Relaxed structures from a DFT study of Cl on Se's site beside Cl on Se's site in the same plane in free-standing monolayer 2H-WSe2

They can include metastable forms and reference structures, such as a clean host or a free molecule. Learned potentials proposed many of the starting structures, and made any amorphous part.

A slab (Cl2Se70W36, charge +2), relaxed in rev-vdW-DF2:
108
Lattice="19.8263 0 0 -9.9132 17.1701 0 0 0 19" pbc="T T F"
Se -0.009 1.898 7.801
Se 3.3 1.923 7.817
Se 6.607 1.914 7.827
Se 9.915 1.912 7.827
Se 13.224 1.915 7.827
Se 16.533 1.913 7.805
Se -1.666 4.767 7.803
Se 1.66 4.774 7.808
Se 4.957 4.775 7.829
Se 8.261 4.773 7.829
Se 11.563 4.775 7.827
Se 14.865 4.782 7.816
Se -3.318 7.627 7.814
Se 0.01 7.621 7.814
Se 3.31 7.629 7.83
Se 6.611 7.633 7.829
Se 9.911 7.633 7.828
Se 13.212 7.633 7.829
Se -4.962 10.49 7.826
Se -1.653 10.486 7.825
Se 1.657 10.488 7.826
Se 4.961 10.491 7.828
Se 8.262 10.491 7.829
Se 11.562 10.491 7.828
Se 6.613 13.35 7.827
Se 9.912 13.349 7.829
Se -6.615 13.352 7.828
Se -3.308 13.353 7.825
Se 0.001 13.353 7.825
Se 3.309 13.353 7.827
Se -8.273 16.207 7.816
Se -4.964 16.219 7.825
Se -1.653 16.219 7.826
Se 1.657 16.219 7.825
Se 4.966 16.217 7.826
Se 8.27 16.205 7.818
W 3.282 0.012 9.499
W 6.603 0.005 9.506
W 9.916 0.003 9.507
W 13.228 0.004 9.506
W 16.541 0.013 9.503
W 1.641 2.871 9.485
W 4.95 2.867 9.512
W 8.26 2.865 9.51
W 11.57 2.869 9.509
W 14.893 2.873 9.503
W 18.169 2.858 9.469
W 0.001 5.712 9.484
W 3.3 5.721 9.515
W 6.608 5.727 9.513
W 9.913 5.727 9.512
W 13.217 5.724 9.513
W 16.51 5.728 9.49
W -1.653 8.561 9.498
W 1.653 8.577 9.51
W 4.96 8.584 9.514
W 8.261 8.585 9.514
W 11.562 8.586 9.513
W 14.868 8.582 9.511
W -3.309 11.441 9.506
W 0.002 11.44 9.505
W 3.308 11.443 9.51
W 6.612 11.445 9.513
W 9.913 11.444 9.514
W 13.213 11.443 9.511
W -4.963 14.309 9.507
W -1.654 14.307 9.506
W 1.656 14.309 9.507
W 4.966 14.309 9.509
W 8.263 14.306 9.514
W 11.56 14.309 9.513
W 9.911 17.162 9.492
Cl -0.008 1.915 11.055
Cl -1.653 4.762 11.053
Se 3.287 1.915 11.183
Se 6.607 1.909 11.191
Se 9.916 1.909 11.191
Se 13.23 1.915 11.184
Se 16.538 1.917 11.186
Se 1.639 4.763 11.183
Se 4.958 4.771 11.197
Se 8.261 4.77 11.195
Se 11.564 4.77 11.196
Se 14.875 4.775 11.19
Se -3.304 7.624 11.188
Se -0.002 7.614 11.183
Se 3.306 7.632 11.196
Se 6.61 7.632 11.199
Se 9.912 7.631 11.198
Se 13.214 7.633 11.196
Se -4.958 10.493 11.192
Se -1.652 10.479 11.181
Se 1.652 10.49 11.19
Se 4.958 10.493 11.196
Se 8.261 10.491 11.198
Se 11.564 10.492 11.198
Se -6.61 13.354 11.192
Se -3.306 13.353 11.188
Se 0 13.352 11.187
Se 3.307 13.356 11.19
Se 6.609 13.352 11.196
Se 9.913 13.35 11.198
Se -8.267 16.222 11.189
Se -4.969 16.224 11.183
Se -1.654 16.217 11.187
Se 1.658 16.219 11.188
Se 4.969 16.222 11.186
Se 8.268 16.218 11.189

A slab (Cl2Se70W36, charge +1, net moment 1 μB), relaxed in rev-vdW-DF2:
108
Lattice="19.8263 0 0 -9.9132 17.1701 0 0 0 19" pbc="T T F"
Se -0.016 1.929 7.814
Se 3.301 1.924 7.805
Se 6.607 1.914 7.822
Se 9.912 1.909 7.825
Se 13.218 1.911 7.832
Se 16.495 1.892 7.756
Se -1.642 4.744 7.815
Se 1.689 4.791 7.78
Se 4.968 4.778 7.824
Se 8.268 4.773 7.828
Se 11.568 4.771 7.827
Se 14.873 4.77 7.819
Se -3.312 7.611 7.815
Se 0.012 7.619 7.805
Se 3.318 7.637 7.824
Se 6.617 7.636 7.826
Se 9.917 7.633 7.829
Se 13.218 7.626 7.832
Se -4.96 10.487 7.826
Se -1.653 10.482 7.823
Se 1.656 10.488 7.822
Se 4.963 10.496 7.827
Se 8.264 10.495 7.829
Se 11.564 10.492 7.828
Se -6.616 13.355 7.826
Se -3.31 13.352 7.822
Se -0.002 13.351 7.823
Se 3.304 13.353 7.825
Se 6.612 13.356 7.826
Se 9.909 13.357 7.831
Se -8.282 16.22 7.815
Se -4.966 16.221 7.823
Se -1.656 16.217 7.823
Se 1.651 16.216 7.823
Se 4.959 16.215 7.831
Se 8.263 16.219 7.819
W 3.28 0.015 9.494
W 6.602 0.006 9.502
W 9.912 0 9.505
W 13.216 -0.001 9.507
W 16.528 0.034 9.506
W 19.815 0.003 9.49
W 18.055 2.792 9.462
W 1.67 2.919 9.462
W 4.95 2.865 9.503
W 8.26 2.864 9.507
W 11.563 2.866 9.508
W 14.903 2.85 9.506
W 0.058 5.71 9.462
W 3.31 5.726 9.506
W 6.617 5.729 9.509
W 9.919 5.726 9.511
W 13.223 5.715 9.513
W 16.519 5.713 9.49
W -4.951 8.576 9.51
W -1.652 8.556 9.495
W 1.651 8.578 9.503
W 4.966 8.589 9.509
W 8.265 8.587 9.512
W 11.567 8.586 9.512
W -3.306 11.441 9.503
W 0.002 11.438 9.502
W 3.305 11.444 9.507
W 9.915 11.447 9.512
W 13.214 11.445 9.508
W 6.614 11.45 9.51
W -8.266 14.318 9.509
W -4.962 14.31 9.503
W -1.658 14.305 9.503
W 1.651 14.308 9.505
W 4.959 14.304 9.508
W 8.256 14.317 9.513
Cl -0.023 1.925 11.058
Cl -1.649 4.739 11.058
Se 3.279 1.923 11.173
Se 6.602 1.91 11.186
Se 9.911 1.906 11.189
Se 13.223 1.911 11.182
Se 16.5 1.895 11.244
Se 1.662 4.775 11.191
Se 4.964 4.772 11.187
Se 8.265 4.77 11.192
Se 11.567 4.767 11.195
Se 14.882 4.763 11.189
Se -3.296 7.611 11.183
Se 0.001 7.601 11.173
Se 3.31 7.637 11.186
Se 6.613 7.634 11.194
Se 9.916 7.632 11.195
Se 13.221 7.628 11.192
Se -4.955 10.49 11.188
Se -1.651 10.474 11.177
Se 1.651 10.486 11.186
Se 4.959 10.496 11.191
Se 8.263 10.495 11.194
Se 11.568 10.494 11.195
Se -0.004 13.349 11.183
Se -6.61 13.358 11.188
Se -3.309 13.352 11.185
Se 3.301 13.353 11.188
Se 6.608 13.357 11.194
Se 9.912 13.359 11.192
Se -8.274 16.233 11.182
Se -4.972 16.227 11.177
Se -1.659 16.215 11.183
Se 1.65 16.215 11.188
Se 4.961 16.219 11.182
Se 8.261 16.229 11.189

A slab (Cl2Se70W36), relaxed in rev-vdW-DF2:
108
Lattice="19.8263 0 0 -9.9132 17.1701 0 0 0 19" pbc="T T F"
Se 0.002 1.866 7.596
Se 6.606 1.909 7.823
Se 9.915 1.911 7.831
Se 13.226 1.914 7.821
Se 16.568 1.948 7.845
Se -1.673 4.699 7.845
Se 1.658 4.729 7.837
Se 4.967 4.778 7.825
Se 8.263 4.771 7.838
Se 11.562 4.774 7.837
Se 14.851 4.789 7.818
Se -3.313 7.614 7.817
Se 0.005 7.593 7.818
Se 3.302 7.617 7.832
Se 6.611 7.633 7.838
Se 9.913 7.634 7.839
Se 13.212 7.636 7.841
Se -4.961 10.486 7.837
Se -1.653 10.475 7.834
Se 1.654 10.478 7.832
Se 4.96 10.489 7.834
Se 8.263 10.493 7.839
Se 11.564 10.494 7.84
Se 0.001 13.349 7.827
Se 9.915 13.348 7.829
Se -6.614 13.358 7.834
Se -3.31 13.353 7.833
Se 3.312 13.353 7.831
Se 6.619 13.36 7.833
Se -4.973 16.226 7.825
Se -1.656 16.218 7.832
Se 1.659 16.219 7.83
Se 4.974 16.225 7.817
Se 8.3 16.232 7.841
Se 3.26 1.949 7.86
Se -8.302 16.229 7.855
W 3.289 0.009 9.505
W 6.596 0.004 9.509
W 9.916 0.002 9.508
W 13.236 0.006 9.504
W 16.54 0.009 9.495
W -0.007 0.165 9.501
W -1.426 2.737 9.454
W 1.452 2.783 9.479
W 4.978 2.888 9.51
W 8.257 2.855 9.514
W 11.574 2.858 9.512
W 14.856 2.905 9.501
W -0.007 5.697 9.491
W 3.33 5.713 9.516
W 6.609 5.725 9.518
W 9.913 5.726 9.52
W 13.215 5.729 9.52
W 16.484 5.73 9.497
W -1.651 8.546 9.505
W -4.946 8.576 9.52
W 1.644 8.562 9.513
W 4.951 8.58 9.517
W 8.261 8.587 9.521
W 11.562 8.589 9.523
W -6.608 11.449 9.519
W -3.307 11.439 9.512
W 0.002 11.437 9.508
W 3.307 11.441 9.511
W 6.609 11.451 9.516
W 9.913 11.451 9.521
W -4.963 14.319 9.512
W -1.652 14.304 9.508
W 1.655 14.306 9.506
W 4.966 14.321 9.508
W 8.28 14.298 9.517
W 11.552 14.29 9.519
Se 3.248 1.941 11.149
Se 16.589 1.946 11.132
Cl -1.644 4.723 11.078
Se 6.602 1.904 11.2
Se 9.917 1.906 11.192
Se 13.236 1.91 11.191
Se 1.634 4.724 11.172
Se 4.965 4.77 11.206
Se 8.261 4.766 11.197
Se 11.563 4.766 11.198
Se 14.863 4.777 11.202
Se -3.294 7.613 11.204
Se -0.004 7.591 11.188
Se 3.298 7.618 11.199
Se 6.607 7.632 11.2
Se 9.912 7.632 11.204
Se 13.216 7.635 11.202
Se -4.954 10.49 11.197
Se -1.65 10.471 11.181
Se 1.651 10.482 11.188
Se 4.955 10.492 11.196
Se 8.259 10.496 11.201
Se 11.566 10.497 11.203
Se 0.002 13.349 11.187
Se -6.607 13.362 11.199
Se -3.306 13.355 11.188
Se 3.31 13.358 11.186
Se 6.612 13.365 11.195
Se 9.913 13.353 11.211
Se -8.29 16.242 11.17
Se -4.976 16.231 11.192
Se -1.656 16.216 11.184
Se 1.663 16.219 11.182
Se 4.98 16.233 11.186
Se 8.283 16.245 11.175
Cl 0.011 1.881 11.404

A slab (Cl2Se70W36, charge -1, net moment 1 μB), relaxed in rev-vdW-DF2:
108
Lattice="19.8263 0 0 -9.9132 17.1701 0 0 0 19" pbc="T T F"
Se 0.004 1.871 7.479
Se -8.252 16.194 7.621
Se 8.245 16.188 7.604
Se 6.601 1.911 7.702
Se 9.916 1.91 7.714
Se 13.235 1.915 7.705
Se 16.593 1.963 7.743
Se 4.964 4.775 7.714
Se 8.265 4.766 7.721
Se 11.57 4.768 7.724
Se 14.869 4.783 7.72
Se -3.301 7.609 7.706
Se 0.003 7.576 7.722
Se 3.294 7.622 7.708
Se 6.608 7.628 7.715
Se 9.916 7.626 7.714
Se 13.222 7.628 7.723
Se -4.953 10.48 7.709
Se -1.65 10.468 7.717
Se 1.648 10.472 7.713
Se 4.953 10.482 7.703
Se 8.259 10.484 7.696
Se 11.57 10.485 7.699
Se -6.599 13.345 7.679
Se -0.001 13.346 7.702
Se 3.301 13.349 7.694
Se 6.601 13.343 7.675
Se 9.914 13.338 7.664
Se -3.303 13.35 7.698
Se -4.965 16.233 7.687
Se -1.655 16.219 7.708
Se 1.653 16.219 7.704
Se 4.959 16.228 7.678
Se 3.233 1.98 7.761
Se -1.658 4.666 7.796
Se 1.652 4.721 7.771
W 19.801 0.04 9.202
W 3.268 0.001 9.346
W 8.266 14.31 9.334
W 11.56 14.306 9.337
W 6.644 17.155 9.335
W 6.596 0.005 9.382
W 9.914 -0.001 9.387
W 13.232 0.003 9.378
W -1.371 2.689 9.407
W 1.404 2.78 9.421
W 8.256 2.85 9.396
W 4.984 2.884 9.399
W 11.577 2.851 9.396
W 14.859 2.893 9.396
W -0.004 5.705 9.422
W 3.342 5.741 9.406
W 6.611 5.723 9.399
W 9.916 5.723 9.399
W 13.22 5.724 9.407
W 16.488 5.746 9.404
W -4.941 8.579 9.4
W -1.651 8.55 9.4
W 1.646 8.565 9.403
W 4.947 8.581 9.392
W 8.263 8.588 9.389
W 11.565 8.589 9.393
W -3.307 11.444 9.385
W 0.001 11.44 9.387
W 3.305 11.444 9.381
W 9.913 11.448 9.367
W -6.609 11.452 9.377
W 6.61 11.451 9.372
W -4.964 14.317 9.366
W -1.653 14.304 9.381
W 1.653 14.304 9.378
W 4.963 14.315 9.36
Se 3.235 1.923 11.023
Se 16.595 1.911 11.016
Cl -1.677 4.789 11.009
Se -6.625 13.379 11.044
Se 6.625 13.376 11.038
Se 9.912 13.372 11.027
Se -4.999 16.231 11.042
Se 4.997 16.226 11.036
Se -8.342 16.273 10.978
Se 8.319 16.263 10.994
Se 6.602 1.895 11.084
Se 9.916 1.901 11.073
Se 13.236 1.896 11.077
Se 1.674 4.757 11.078
Se 4.969 4.77 11.089
Se 8.264 4.764 11.076
Se 11.563 4.762 11.079
Se 14.865 4.769 11.093
Se -3.301 7.634 11.102
Se 0 7.612 11.096
Se 3.305 7.636 11.092
Se 6.611 7.637 11.072
Se 9.913 7.637 11.074
Se 13.215 7.64 11.079
Se -4.962 10.502 11.066
Se -1.653 10.484 11.063
Se 1.654 10.492 11.066
Se 4.962 10.5 11.06
Se 8.263 10.506 11.057
Se 11.562 10.508 11.06
Se -3.316 13.362 11.056
Se 0.001 13.354 11.062
Se 3.318 13.362 11.051
Se -1.662 16.213 11.06
Se 1.664 16.213 11.059
Cl -0.032 2.229 11.521

A slab (Cl2Se70W36, charge -2), relaxed in rev-vdW-DF2:
108
Lattice="19.8263 0 0 -9.9132 17.1701 0 0 0 19" pbc="T T F"
Se 0.009 1.862 7.437
Se 9.914 13.334 7.643
Se -8.252 16.194 7.595
Se 8.223 16.162 7.552
Se 6.605 1.911 7.683
Se 9.916 1.909 7.707
Se 13.234 1.91 7.69
Se 16.589 1.953 7.73
Se 4.969 4.784 7.71
Se 8.272 4.765 7.712
Se 11.579 4.765 7.719
Se 14.89 4.775 7.732
Se -3.292 7.612 7.7
Se -0.002 7.568 7.727
Se 3.292 7.63 7.694
Se 6.612 7.629 7.705
Se 9.921 7.624 7.705
Se 13.231 7.624 7.719
Se -4.95 10.481 7.702
Se -1.65 10.468 7.713
Se 1.642 10.467 7.708
Se 4.952 10.479 7.695
Se 8.26 10.482 7.681
Se 11.575 10.483 7.687
Se -6.597 13.346 7.66
Se -0.006 13.345 7.691
Se 3.293 13.345 7.68
Se 6.593 13.336 7.654
Se -3.304 13.353 7.686
Se -4.969 16.242 7.672
Se -1.66 16.22 7.698
Se 1.645 16.215 7.692
Se 4.945 16.223 7.658
Se 3.216 2.012 7.777
Se -1.648 4.635 7.839
Se 1.664 4.744 7.767
W 19.744 0.018 9.147
W 3.26 0.006 9.325
W 4.958 14.309 9.342
W 8.257 14.307 9.31
W 11.559 14.306 9.311
W 6.647 17.131 9.306
W 6.593 0.011 9.371
W 13.221 0.001 9.364
W -1.341 2.602 9.42
W 1.348 2.837 9.416
W 8.253 2.845 9.387
W 11.581 2.843 9.388
W 5.007 2.887 9.388
W 14.853 2.865 9.391
W 0.019 5.707 9.435
W 6.621 5.727 9.389
W 9.921 5.722 9.39
W 13.228 5.721 9.402
W -3.323 5.769 9.412
W 3.36 5.766 9.403
W -4.933 8.582 9.395
W -1.654 8.555 9.402
W 1.648 8.563 9.4
W 4.945 8.577 9.382
W 8.268 8.59 9.377
W 11.569 8.59 9.383
W -0.002 11.444 9.38
W 3.302 11.444 9.37
W 9.913 11.448 9.35
W -6.608 11.459 9.364
W -3.307 11.45 9.376
W 6.612 11.453 9.357
W -4.966 14.322 9.351
W -1.656 14.305 9.37
W 1.647 14.302 9.366
W -0.002 17.166 9.377
Se -8.374 16.288 10.932
Se 3.216 1.947 10.986
Se 16.589 1.889 11.012
Cl -1.686 4.823 11.034
Se 4.965 10.502 11.045
Se 8.265 10.509 11.042
Se 11.563 10.512 11.045
Se -6.631 13.389 11.028
Se -3.323 13.37 11.045
Se 3.316 13.362 11.037
Se 6.622 13.378 11.021
Se 9.91 13.377 11.002
Se -5.011 16.239 11.025
Se -1.668 16.215 11.049
Se 1.66 16.209 11.048
Se 4.996 16.221 11.013
Se 8.309 16.257 10.98
Se 6.605 1.892 11.083
Se 9.915 1.898 11.062
Se 13.231 1.884 11.074
Se 1.703 4.78 11.095
Se 4.981 4.775 11.078
Se 8.271 4.762 11.066
Se 11.569 4.757 11.07
Se 14.876 4.757 11.078
Se -3.302 7.649 11.111
Se 0.004 7.617 11.101
Se 3.309 7.646 11.096
Se 6.617 7.641 11.062
Se 9.916 7.637 11.063
Se 13.22 7.64 11.07
Se -4.964 10.51 11.055
Se -1.654 10.493 11.059
Se 1.654 10.495 11.057
Se -0.003 13.357 11.053
Cl -0.042 2.255 11.563
